Relaxed structures: MgTiO3

In MgTiO3, one Mg atom in 8 was replaced by P or Ir. All runs used one cell of 40 atoms, in which the atoms and the lattice relaxed.

P substituting for Mg in MgTiO3 (R3c), 1 in 8, spin-polarized, relaxed in r2SCAN:
{"group": "R3", "cell": {"a": 10.224, "c": 13.801}, "sites": [["Mg", "3a", 0, 0, 0.5022], ["Mg", "9b", 0.0028, 0.5034, 0.4993], ["Mg", "9b", 0.1663, 0.3401, 0.3346], ["O", "9b", 0.0052, 0.1876, 0.4393], ["O", "9b", 0.0061, 0.7972, 0.9415], ["O", "9b", 0.0094, 0.6903, 0.4412], ["O", "9b", 0.0108, 0.3207, 0.9385], ["O", "9b", 0.011, 0.1438, 0.1018], ["O", "9b", 0.0158, 0.8585, 0.6081], ["O", "9b", 0.1708, 0.156, 0.2764], ["O", "9b", 0.1724, 0.0198, 0.7744], ["P", "3a", 0, 0, 0.0315], ["Ti", "3a", 0, 0, 0.2246], ["Ti", "3a", 0, 0, 0.7158], ["Ti", "9b", 0.0021, 0.5019, 0.2145], ["Ti", "9b", 0.1654, 0.8215, 0.0415]]}

P substituting for Mg in MgTiO3 (R3c), 1 in 8, spin-polarized, relaxed in PBEsol:
{"group": "R3", "cell": {"a": 10.21, "c": 13.729}, "sites": [["Mg", "3a", 0, 0, 0.5016], ["Mg", "9b", 0.0024, 0.5031, 0.4985], ["Mg", "9b", 0.1665, 0.3396, 0.3339], ["O", "9b", 0.005, 0.1884, 0.44], ["O", "9b", 0.0058, 0.7994, 0.943], ["O", "9b", 0.0092, 0.6916, 0.4421], ["O", "9b", 0.0113, 0.3206, 0.9387], ["O", "9b", 0.0116, 0.1446, 0.101], ["O", "9b", 0.0172, 0.8593, 0.6089], ["O", "9b", 0.1713, 0.1553, 0.2759], ["O", "9b", 0.1728, 0.021, 0.7751], ["P", "3a", 0, 0, 0.0277], ["Ti", "3a", 0, 0, 0.2228], ["Ti", "3a", 0, 0, 0.7157], ["Ti", "9b", 0.0018, 0.5012, 0.2144], ["Ti", "9b", 0.1654, 0.8224, 0.0415]]}

P substituting for Mg in MgTiO3 (R3c), 1 in 8, spin-polarized, relaxed in HSE06:
{"group": "R3", "cell": {"a": 10.208, "c": 13.778}, "sites": [["Mg", "3a", 0, 0, 0.5018], ["Mg", "9b", 0.0037, 0.5039, 0.4988], ["Mg", "9b", 0.1664, 0.3405, 0.3342], ["O", "9b", 0.0048, 0.1885, 0.4394], ["O", "9b", 0.0054, 0.7952, 0.9414], ["O", "9b", 0.0091, 0.6909, 0.4413], ["O", "9b", 0.0103, 0.319, 0.9387], ["O", "9b", 0.0119, 0.1435, 0.1022], ["O", "9b", 0.0169, 0.8594, 0.6082], ["O", "9b", 0.1699, 0.1546, 0.2768], ["O", "9b", 0.172, 0.0206, 0.7744], ["P", "3a", 0, 0, 0.0324], ["Ti", "3a", 0, 0, 0.2249], ["Ti", "3a", 0, 0, 0.7154], ["Ti", "9b", 0.002, 0.5024, 0.2143], ["Ti", "9b", 0.1656, 0.8212, 0.0411]]}

Ir substituting for Mg in MgTiO3 (R3c), 1 in 8, spin-polarized, relaxed in r2SCAN:
{"group": "R3", "cell": {"a": 10.137, "c": 13.811}, "sites": [["Ir", "3a", 0, 0, 0.0146], ["Mg", "3a", 0, 0, 0.5006], ["Mg", "9b", 0.0055, 0.5044, 0.5015], ["Mg", "9b", 0.1667, 0.335, 0.3339], ["O", "9b", 0.0035, 0.8219, 0.9406], ["O", "9b", 0.0057, 0.1882, 0.4407], ["O", "9b", 0.0057, 0.6868, 0.441], ["O", "9b", 0.0074, 0.1589, 0.1097], ["O", "9b", 0.0094, 0.3202, 0.9401], ["O", "9b", 0.0147, 0.8549, 0.607], ["O", "9b", 0.1735, 0.0217, 0.773], ["O", "9b", 0.1745, 0.1542, 0.2757], ["Ti", "3a", 0, 0, 0.2175], ["Ti", "3a", 0, 0, 0.7138], ["Ti", "9b", 0.0033, 0.4993, 0.2119], ["Ti", "9b", 0.1661, 0.8321, 0.045]]}

Ir substituting for Mg in MgTiO3 (R3c), 1 in 8, spin-polarized, relaxed in PBEsol:
{"group": "R3", "cell": {"a": 10.118, "c": 13.79}, "sites": [["Ir", "3a", 0, 0, 0.0157], ["Mg", "3a", 0, 0, 0.499], ["Mg", "9b", 0.0067, 0.5053, 0.5012], ["Mg", "9b", 0.1661, 0.3346, 0.3333], ["O", "9b", 0.002, 0.8228, 0.941], ["O", "9b", 0.0046, 0.1895, 0.4411], ["O", "9b", 0.0055, 0.6874, 0.4414], ["O", "9b", 0.0067, 0.1579, 0.1108], ["O", "9b", 0.0095, 0.3187, 0.9403], ["O", "9b", 0.0154, 0.8555, 0.6069], ["O", "9b", 0.1735, 0.0228, 0.7728], ["O", "9b", 0.1749, 0.1534, 0.2764], ["Ti", "3a", 0, 0, 0.2178], ["Ti", "3a", 0, 0, 0.7128], ["Ti", "9b", 0.0022, 0.502, 0.7111], ["Ti", "9b", 0.0038, 0.4994, 0.2109]]}

Ir substituting for Mg in MgTiO3 (R3c), 1 in 8, spin-polarized, relaxed in HSE06:
{"group": "R3", "cell": {"a": 10.115, "c": 13.771}, "sites": [["Ir", "3a", 0, 0, 0.0147], ["Mg", "3a", 0, 0, 0.5003], ["Mg", "9b", 0.0057, 0.5043, 0.5009], ["Mg", "9b", 0.1668, 0.3354, 0.3332], ["O", "9b", 0.0035, 0.8213, 0.941], ["O", "9b", 0.0048, 0.6873, 0.441], ["O", "9b", 0.0048, 0.1891, 0.4412], ["O", "9b", 0.0086, 0.1588, 0.11], ["O", "9b", 0.0096, 0.3193, 0.9405], ["O", "9b", 0.0161, 0.8559, 0.6073], ["O", "9b", 0.1733, 0.0228, 0.773], ["O", "9b", 0.1734, 0.1529, 0.2759], ["Ti", "3a", 0, 0, 0.218], ["Ti", "3a", 0, 0, 0.7134], ["Ti", "9b", 0.0028, 0.4995, 0.2115], ["Ti", "9b", 0.1664, 0.833, 0.0448]]}
